Relaxed structures from a DFT study of these cases:
- Mo(CO)6 adsorbed on a full inhibitor layer of pivalic acid (bound by tBuCOOH + OH* → C5H9O2* + H2O; 3.6 per nm²) on amorphous Al2O3 with 7.2 OH per nm²
- the reaction [C5H9O2]* + Mo(CO)6 → [C5H9O2]Mo(CO)5* + CO at a full inhibitor layer of pivalic acid (bound by tBuCOOH + OH* → C5H9O2* + H2O; 3.6 per nm²) on amorphous Al2O3 with 7.2 OH per nm²
- the reaction Mo(CO)6 → Mo(CO)5* + CO at a full inhibitor layer of pivalic acid (bound by tBuCOOH + OH* → C5H9O2* + H2O; 3.6 per nm²) on amorphous Al2O3 with 7.2 OH per nm²
- Mo(CO)6 adsorbed on a full inhibitor layer of pivalic acid (bound by tBuCOOH + OH* → C5H9O2* + H2O; 3.6 per nm²), less one molecule per cell, on amorphous Al2O3 with 7.2 OH per nm²
- the reaction [C5H9O2]* + Mo(CO)6 → [C5H9O2]Mo(CO)5* + CO at a full inhibitor layer of pivalic acid (bound by tBuCOOH + OH* → C5H9O2* + H2O; 3.6 per nm²), less one molecule per cell, on amorphous Al2O3 with 7.2 OH per nm²
- the reaction Mo(CO)6 → Mo(CO)5* + CO at a full inhibitor layer of pivalic acid (bound by tBuCOOH + OH* → C5H9O2* + H2O; 3.6 per nm²), less one molecule per cell, on amorphous Al2O3 with 7.2 OH per nm²

They can include metastable forms and reference structures, such as a clean host or a free molecule. Learned potentials proposed many of the starting structures, and made any amorphous part.

A slab (Al36C20H38MoO69), relaxed in r2SCAN+rVV10 with the first 52 atoms held:
164
Lattice="10.3634 0 0 -0.0736 10.699 0 0 0 32.5" pbc="T T F"
H 0.559 4.656 6
H 9.607 0.713 6.199
H 5.632 10.403 6.731
O 0.467 5.129 6.829
O 9.748 10.666 6.761
H 9.216 6.821 7.071
O 5.081 10.394 7.52
H 5.85 3.325 7.611
H 1.074 0.032 7.696
O 8.667 6.339 7.703
O 9.895 2.857 7.856
O 7.309 9.059 7.923
O 7.394 1.112 8.008
O 5.21 2.731 8.013
O 2.407 3.369 8.13
Al 9.449 4.684 8.081
Al 1.776 5.05 8.104
O 2.843 6.349 8.106
Al 8.641 10.293 8.097
O 1.708 0.529 8.281
Al 1.059 2.227 8.485
Al 5.694 1.061 8.626
O 7.882 4.029 8.639
O 9.609 8.793 8.656
Al 8.473 2.212 8.85
Al 5.698 9.097 8.78
Al 8.071 7.672 8.858
O 3.776 9.044 9.201
Al 3.864 3.176 9.336
O 0.419 4.942 9.326
O 9.387 0.712 9.424
Al 3.141 7.388 9.432
O 4.031 1.361 9.509
O 6.329 7.542 9.528
Al 2.936 10.63 9.5
O 5.972 10.427 9.972
Al 6.879 4.149 10.114
O 0.801 2.328 10.245
O 5.134 4.168 10.174
Al 10.305 8.272 10.16
O 1.593 7.613 10.329
O 9.011 7.104 10.36
O 7.605 2.534 10.503
O 2.728 4.054 10.619
Al 0.226 0.58 10.739
O 4.096 6.629 10.674
Al 0.954 4.024 10.781
O 1.936 10.629 10.955
O 7.274 5.504 11.122
Al 5.875 6.843 11.183
O 9.971 9.604 11.252
Al 4.009 4.947 11.604
Al 5.913 10.134 11.645
Al 8.881 5.922 11.687
O 10.052 4.55 11.936
Al 8.054 1.805 12.11
Al 1.991 7.288 12.067
O 6.372 8.448 12.182
O 9.767 1.26 12.295
O 2.462 5.658 12.535
O 4.4 10.525 12.492
O 6.916 0.547 12.585
O 5.234 5.968 12.61
O 0.295 7.492 12.689
Al 2.558 10.387 12.711
O 4.507 3.597 12.777
Al 10.064 9.198 12.907
O 2.77 8.515 13.059
O 2.301 1.461 13.197
O 7.643 3.14 13.175
O 8.61 5.946 13.479
O 0.889 10.218 13.602
Al 3.496 2.556 13.737
Al 6.025 3.347 13.768
Al 9.63 4.335 13.788
Al 0.5 1.218 13.865
Al 7.058 8.521 13.856
O 8.802 8.661 13.965
Al 5.258 0.218 14.065
Al 2.237 5.415 14.259
Al 5.15 6.138 14.31
O 0.111 2.867 14.362
Al 9.976 7.048 14.391
O 5.046 1.916 14.469
O 0.538 5.504 14.5
O 2.537 3.72 14.71
H 1.583 3.358 14.76
O 3.504 6.542 14.838
O 6.497 7.149 14.788
O 6.471 9.942 14.805
O 3.577 10.137 14.833
O 6.039 4.711 14.9
Al 2.86 8.34 14.917
Al 7.638 5.659 15.128
O 1.055 8.004 15.236
O 9.024 0.924 15.292
O 8.664 4.221 15.359
H 3.093 10.679 15.488
O 1.551 1.108 15.782
O 8.894 6.817 15.843
Al 9.261 2.624 15.852
Al 7.744 10.548 15.935
H 8.562 7.668 16.206
H 0.966 7.948 16.197
H 4.095 2.171 16.663
O 3.14 8.294 16.721
C 1.338 1.779 16.832
O 0.306 2.501 17.01
O 8.025 9.113 17.001
H 3.189 3.617 17.134
O 6.865 0.814 17.157
H 7.095 8.861 17.198
O 8.096 2.652 17.329
O 5.266 8.518 17.37
H 3.621 0.033 17.521
C 3.54 2.645 17.473
O 6.916 5.741 17.559
H 2.818 5.791 17.561
C 4.119 8.126 17.566
C 7.315 1.81 17.826
H 4.527 5.502 17.917
O 0.442 5.732 17.875
C 2.367 1.775 17.952
H 1.92 10.33 18.077
C 2.819 0.331 18.196
C 7.494 6.508 18.201
C 10.116 6.601 18.168
H 4.229 2.816 18.299
C 3.586 5.872 18.328
H 1.679 8.013 18.613
C 3.725 7.32 18.813
Mo 8.76 7.853 19.032
H 1.408 3.387 19.059
H 3.196 0.221 19.213
C 1.782 2.378 19.229
H 3.3 5.23 19.165
H 5.967 0.008 19.321
C 7.025 1.909 19.314
H 5.912 3.79 19.278
C 2.41 7.82 19.393
H 4.923 1.417 19.452
H 7.656 3.976 19.508
H 8.577 0.409 19.577
H 0.966 1.766 19.613
H 5.727 7.007 19.619
H 9.167 2.078 19.676
C 5.882 1.006 19.753
C 6.794 3.356 19.751
C 10.096 9.223 19.774
C 8.346 1.411 19.935
C 4.761 7.407 19.916
H 2.565 8.744 19.947
H 2.561 2.415 19.994
H 1.995 7.08 20.082
H 4.902 8.443 20.224
O 0.406 9.967 20.326
C 7.531 8.754 20.398
C 9.139 6.705 20.552
H 5.885 0.917 20.84
H 6.648 3.379 20.833
H 4.414 6.843 20.786
H 8.243 1.369 21.021
O 9.37 6.012 21.445
O 7.033 9.14 21.357

A slab (Al36C15H38O64), relaxed in r2SCAN+rVV10 with the first 52 atoms held:
153
Lattice="10.3634 0 0 -0.0736 10.699 0 0 0 27.5" pbc="T T F"
H 0.559 4.656 6
H 9.607 0.713 6.199
H 5.632 10.403 6.731
O 0.467 5.129 6.829
O 9.748 10.666 6.761
H 9.216 6.821 7.071
O 5.081 10.394 7.52
H 5.85 3.325 7.611
H 1.074 0.032 7.696
O 8.667 6.339 7.703
O 9.895 2.857 7.856
O 7.309 9.059 7.923
O 7.394 1.112 8.008
O 5.21 2.731 8.013
O 2.407 3.369 8.13
Al 9.449 4.684 8.081
Al 1.776 5.05 8.104
O 2.843 6.349 8.106
Al 8.641 10.293 8.097
O 1.708 0.529 8.281
Al 1.059 2.227 8.485
Al 5.694 1.061 8.626
O 7.882 4.029 8.639
O 9.609 8.793 8.656
Al 8.473 2.212 8.85
Al 5.698 9.097 8.78
Al 8.071 7.672 8.858
O 3.776 9.044 9.201
Al 3.864 3.176 9.336
O 0.419 4.942 9.326
O 9.387 0.712 9.424
Al 3.141 7.388 9.432
O 4.031 1.361 9.509
O 6.329 7.542 9.528
Al 2.936 10.63 9.5
O 5.972 10.427 9.972
Al 6.879 4.149 10.114
O 0.801 2.328 10.245
O 5.134 4.168 10.174
Al 10.305 8.272 10.16
O 1.593 7.613 10.329
O 9.011 7.104 10.36
O 7.605 2.534 10.503
O 2.728 4.054 10.619
Al 0.226 0.58 10.739
O 4.096 6.629 10.674
Al 0.954 4.024 10.781
O 1.936 10.629 10.955
O 7.274 5.504 11.122
Al 5.875 6.843 11.183
O 9.971 9.604 11.252
Al 4.009 4.947 11.604
Al 5.903 10.14 11.633
Al 8.879 5.929 11.68
O 10.052 4.566 11.931
Al 8.04 1.813 12.11
Al 1.982 7.288 12.065
O 6.4 8.461 12.127
O 9.755 1.283 12.25
O 2.397 5.621 12.464
O 4.416 10.547 12.492
O 6.901 0.542 12.609
O 5.206 6.01 12.68
O 0.286 7.513 12.737
Al 2.57 10.412 12.712
O 4.495 3.604 12.79
Al 10.084 9.208 12.909
O 2.762 8.544 13.006
O 2.303 1.475 13.199
O 7.605 3.132 13.167
O 8.672 6.016 13.473
O 0.896 10.242 13.58
Al 0.434 1.227 13.833
Al 3.513 2.538 13.753
Al 6.013 3.389 13.782
Al 9.723 4.401 13.77
Al 7.058 8.52 13.783
Al 5.365 0.251 14.03
O 8.784 8.86 14.038
Al 2.264 5.354 14.185
O 0.198 2.927 14.316
O 5.066 1.924 14.496
O 0.6 5.531 14.526
Al 5.131 6.194 14.469
Al 10.053 7.052 14.483
O 3.388 6.582 14.683
O 6.586 7.16 14.713
H 1.625 3.338 14.79
O 2.587 3.701 14.768
O 6.53 9.912 14.799
O 3.58 10.133 14.793
O 9.163 0.962 14.945
O 6.081 4.734 14.919
Al 2.851 8.347 14.851
Al 7.675 5.685 15.048
O 8.708 4.246 15.281
O 1.047 8.104 15.282
H 3.124 10.687 15.451
Al 8.163 10.312 15.559
Al 9.236 2.615 15.68
O 1.473 1.04 15.781
O 8.928 6.749 15.902
H 0.635 8.715 15.917
H 8.76 7.611 16.346
O 3.469 8.25 16.605
O 9.096 9.23 16.626
O 4.916 6.535 16.652
C 1.139 1.581 16.86
O 7.885 2.499 16.945
O 0.13 2.355 16.995
O 7.414 0.339 17.123
H 3.834 1.486 17.112
C 4.078 7.272 17.193
H 3.248 10.501 17.363
C 7.473 1.506 17.601
H 8.973 9.441 17.553
C 3.325 0.802 17.796
H 1.909 5.884 17.982
C 1.92 1.285 18.13
H 1.066 9.952 18.238
H 1.59 7.595 18.262
H 5.12 2.598 18.391
H 2.496 3.346 18.497
H 6.401 3.786 18.577
H 4.219 4.927 18.592
C 2.149 6.733 18.627
C 3.66 7.016 18.642
H 3.906 0.748 18.716
C 1.157 0.159 18.848
C 7.042 1.771 19.036
C 1.98 2.533 19.012
C 5.978 2.875 18.998
H 5.756 0.02 19.118
H 0.129 0.459 19.058
H 3.432 9.124 19.111
C 4.404 5.811 19.2
H 5.482 5.979 19.212
H 0.983 2.881 19.277
H 8.668 3.196 19.299
C 3.954 8.251 19.495
H 5.024 8.466 19.512
H 1.809 6.496 19.638
C 6.538 0.498 19.704
C 8.252 2.325 19.805
H 7.272 10.471 19.82
H 1.574 10.624 19.796
H 9.038 1.577 19.916
H 2.534 2.308 19.927
H 5.631 3.086 20.012
H 4.071 5.609 20.222
H 3.626 8.075 20.523
H 6.144 0.729 20.697
H 7.927 2.621 20.805

A slab (Al36C21H38MoO70), relaxed in r2SCAN+rVV10 with the first 52 atoms held:
166
Lattice="10.3634 0 0 -0.0736 10.699 0 0 0 32.5" pbc="T T F"
H 0.559 4.656 6
H 9.607 0.713 6.199
H 5.632 10.403 6.731
O 0.467 5.129 6.829
O 9.748 10.666 6.761
H 9.216 6.821 7.071
O 5.081 10.394 7.52
H 5.85 3.325 7.611
H 1.074 0.032 7.696
O 8.667 6.339 7.703
O 9.895 2.857 7.856
O 7.309 9.059 7.923
O 7.394 1.112 8.008
O 5.21 2.731 8.013
O 2.407 3.369 8.13
Al 9.449 4.684 8.081
Al 1.776 5.05 8.104
O 2.843 6.349 8.106
Al 8.641 10.293 8.097
O 1.708 0.529 8.281
Al 1.059 2.227 8.485
Al 5.694 1.061 8.626
O 7.882 4.029 8.639
O 9.609 8.793 8.656
Al 8.473 2.212 8.85
Al 5.698 9.097 8.78
Al 8.071 7.672 8.858
O 3.776 9.044 9.201
Al 3.864 3.176 9.336
O 0.419 4.942 9.326
O 9.387 0.712 9.424
Al 3.141 7.388 9.432
O 4.031 1.361 9.509
O 6.329 7.542 9.528
Al 2.936 10.63 9.5
O 5.972 10.427 9.972
Al 6.879 4.149 10.114
O 0.801 2.328 10.245
O 5.134 4.168 10.174
Al 10.305 8.272 10.16
O 1.593 7.613 10.329
O 9.011 7.104 10.36
O 7.605 2.534 10.503
O 2.728 4.054 10.619
Al 0.226 0.58 10.739
O 4.096 6.629 10.674
Al 0.954 4.024 10.781
O 1.936 10.629 10.955
O 7.274 5.504 11.122
Al 5.875 6.843 11.183
O 9.971 9.604 11.252
Al 4.009 4.947 11.604
Al 5.865 10.123 11.646
Al 8.878 5.947 11.694
O 10.062 4.586 11.93
Al 8.034 1.792 12.12
Al 1.996 7.294 12.082
O 6.367 8.45 12.191
O 9.75 1.271 12.261
O 2.494 5.66 12.544
O 6.868 0.528 12.611
O 5.245 5.963 12.603
O 4.38 10.515 12.56
O 0.29 7.485 12.66
Al 2.525 10.4 12.688
O 4.492 3.592 12.825
Al 10.091 9.184 12.896
O 2.75 8.531 13.095
O 7.608 3.09 13.21
O 2.319 1.433 13.252
O 8.631 6.01 13.485
O 0.882 10.238 13.569
Al 3.516 2.511 13.798
Al 6.014 3.334 13.813
Al 9.723 4.436 13.774
Al 0.419 1.211 13.895
Al 7.087 8.515 13.854
O 8.827 8.689 13.976
Al 5.393 0.193 14.072
O 0.159 2.934 14.302
Al 2.3 5.375 14.266
Al 5.178 6.147 14.294
Al 9.994 7.08 14.407
O 5.068 1.877 14.521
O 0.612 5.573 14.469
H 1.607 3.339 14.794
O 2.571 3.691 14.782
O 3.532 6.538 14.85
O 6.502 7.173 14.808
O 6.049 4.727 14.909
O 6.634 9.946 14.861
O 9.118 0.96 14.977
Al 2.862 8.281 14.97
O 3.966 9.809 15.029
Al 7.666 5.706 15.21
O 1.015 8.117 15.194
O 8.736 4.302 15.303
Al 9.178 2.645 15.64
O 1.338 1.071 15.778
Al 8.09 10.451 15.783
O 8.976 6.805 15.897
H 0.657 8.647 15.922
H 4.095 9.94 15.98
H 8.821 7.688 16.322
H 1.258 6.299 16.582
O 7.662 2.578 16.727
O 8.981 9.24 16.697
O 3.071 8.19 16.843
C 1.009 1.595 16.866
O -0.007 2.372 17.012
H 2.582 5.181 17.007
H 3.709 1.163 17.119
O 7.436 0.478 17.349
C 6.743 5.846 17.27
H 2.774 10.317 17.304
C 1.724 5.744 17.385
C 7.448 1.718 17.624
H 8.796 9.294 17.642
H 0.985 5.024 17.742
C 3.082 0.563 17.784
C 3.146 7.737 18.049
C 1.797 1.293 18.131
H 5.588 3.468 18.188
O 6.112 6.039 18.178
H 0.416 7.973 18.204
H 2.737 3.241 18.296
C 2.139 6.671 18.517
H 0.549 10.186 18.461
H 8.162 4.137 18.575
H 3.643 0.333 18.689
O 3.974 8.21 18.845
H 5.033 1.946 18.889
C 2.099 2.583 18.887
C 0.906 0.392 18.999
C 7.184 2.23 19.025
C 5.74 2.764 19.006
C 0.897 7.426 19.017
H 1.181 3.118 19.125
H -0.001 0.919 19.298
C 8.165 3.366 19.344
H 9.185 2.986 19.42
H 3.625 5.318 19.36
H 0.173 6.705 19.405
O 7.789 8.59 19.415
C 2.708 5.832 19.656
H 6.635 0.314 19.847
H 2.62 2.349 19.817
H 1.148 8.124 19.819
H 1.45 0.102 19.9
H 1.974 5.078 19.943
C 6.738 8.589 19.888
H 5.529 3.266 19.952
H 8.331 0.723 20.089
C 7.319 1.129 20.063
H 7.887 3.815 20.298
H 2.924 6.434 20.532
Mo 4.973 8.426 20.896
C 4.46 10.403 21.013
H 7.081 1.523 21.052
C 5.477 6.476 21.188
O 4.243 0.782 21.285
O 5.807 5.412 21.466
C 3.329 8.152 22.087
C 5.982 8.777 22.533
O 2.471 8.015 22.833
O 6.586 8.993 23.492

A slab (Al36C20H38MoO69), relaxed in r2SCAN+rVV10 with the first 52 atoms held:
164
Lattice="10.3634 0 0 -0.0736 10.699 0 0 0 32.5" pbc="T T F"
H 0.559 4.656 6
H 9.607 0.713 6.199
H 5.632 10.403 6.731
O 0.467 5.129 6.829
O 9.748 10.666 6.761
H 9.216 6.821 7.071
O 5.081 10.394 7.52
H 5.85 3.325 7.611
H 1.074 0.032 7.696
O 8.667 6.339 7.703
O 9.895 2.857 7.856
O 7.309 9.059 7.923
O 7.394 1.112 8.008
O 5.21 2.731 8.013
O 2.407 3.369 8.13
Al 9.449 4.684 8.081
Al 1.776 5.05 8.104
O 2.843 6.349 8.106
Al 8.641 10.293 8.097
O 1.708 0.529 8.281
Al 1.059 2.227 8.485
Al 5.694 1.061 8.626
O 7.882 4.029 8.639
O 9.609 8.793 8.656
Al 8.473 2.212 8.85
Al 5.698 9.097 8.78
Al 8.071 7.672 8.858
O 3.776 9.044 9.201
Al 3.864 3.176 9.336
O 0.419 4.942 9.326
O 9.387 0.712 9.424
Al 3.141 7.388 9.432
O 4.031 1.361 9.509
O 6.329 7.542 9.528
Al 2.936 10.63 9.5
O 5.972 10.427 9.972
Al 6.879 4.149 10.114
O 0.801 2.328 10.245
O 5.134 4.168 10.174
Al 10.305 8.272 10.16
O 1.593 7.613 10.329
O 9.011 7.104 10.36
O 7.605 2.534 10.503
O 2.728 4.054 10.619
Al 0.226 0.58 10.739
O 4.096 6.629 10.674
Al 0.954 4.024 10.781
O 1.936 10.629 10.955
O 7.274 5.504 11.122
Al 5.875 6.843 11.183
O 9.971 9.604 11.252
Al 4.009 4.947 11.604
Al 5.857 10.123 11.645
Al 8.883 5.945 11.678
O 10.071 4.593 11.929
Al 8.024 1.786 12.123
Al 1.991 7.295 12.087
O 6.363 8.451 12.183
O 9.743 1.271 12.251
O 2.489 5.659 12.547
O 6.863 0.519 12.61
O 5.243 5.967 12.61
O 4.373 10.514 12.557
O 0.289 7.486 12.669
Al 2.522 10.4 12.69
O 4.485 3.605 12.848
Al 10.085 9.182 12.895
O 2.746 8.53 13.101
O 7.581 3.069 13.224
O 2.311 1.435 13.252
O 8.639 6.019 13.459
O 0.88 10.235 13.564
Al 3.502 2.514 13.803
Al 6 3.331 13.85
Al 9.767 4.453 13.767
Al 7.077 8.529 13.845
Al 0.41 1.205 13.888
O 8.82 8.68 13.973
Al 5.374 0.195 14.076
O 0.149 2.931 14.276
Al 2.302 5.382 14.271
Al 5.166 6.157 14.306
Al 9.984 7.101 14.434
O 5.046 1.876 14.531
O 0.615 5.597 14.486
H 1.604 3.34 14.813
O 2.561 3.696 14.792
O 6.506 7.174 14.784
O 9.101 0.935 14.923
O 6.064 4.748 14.931
O 3.522 6.548 14.855
O 6.614 9.946 14.859
Al 2.847 8.296 14.976
O 3.927 9.845 15.026
Al 7.673 5.706 15.061
O 0.991 8.135 15.212
O 8.74 4.317 15.26
Al 9.109 2.634 15.552
O 1.28 1.083 15.775
Al 8.072 10.457 15.779
O 8.902 6.776 15.901
H 0.63 8.688 15.923
H 4.027 9.994 15.978
H 8.728 7.653 16.323
O 7.507 2.551 16.498
H 1.233 6.374 16.627
O 8.96 9.24 16.681
O 3.073 8.213 16.829
C 0.904 1.594 16.855
O 10.233 2.351 16.971
H 2.526 5.205 17.003
H 3.574 1.117 17.138
O 7.424 0.519 17.33
C 1.704 5.799 17.413
H 2.626 10.288 17.367
C 7.341 1.777 17.483
H 8.789 9.292 17.628
C 2.94 0.546 17.822
H 0.951 5.106 17.794
H 5.456 3.598 17.908
C 3.198 7.755 18.029
C 1.665 1.307 18.139
H 2.625 3.252 18.248
H 7.846 4.362 18.231
H 0.487 8.037 18.305
C 2.196 6.702 18.532
H 0.386 10.23 18.526
H 3.499 0.343 18.734
H 4.898 2.086 18.654
C 7.046 2.416 18.823
C 5.593 2.917 18.752
O 4.06 8.223 18.789
C 1.985 2.614 18.858
C 0.749 0.455 19.028
H 9.026 3.309 19.014
C 7.981 3.619 19.018
H 1.074 3.162 19.093
C 0.998 7.484 19.096
H 10.21 1.007 19.29
H 3.698 5.317 19.279
O 7.934 8.854 19.447
H 0.28 6.781 19.525
C 2.805 5.838 19.63
H 5.361 3.446 19.678
H 6.585 0.552 19.811
H 2.512 2.397 19.79
C 6.857 8.759 19.846
H 1.276 0.195 19.949
H 2.075 5.089 19.941
H 1.304 8.182 19.877
C 7.211 1.426 19.964
H 7.753 4.08 19.979
H 8.243 1.087 20.056
H 3.073 6.422 20.504
Mo 5.084 8.479 20.814
H 6.919 1.898 20.904
C 4.489 10.432 20.954
C 5.633 6.533 21.059
O 4.219 0.796 21.224
O 5.966 5.467 21.323
C 3.486 8.138 22.047
C 6.102 8.84 22.443
O 2.668 7.972 22.831
O 6.711 9.057 23.398
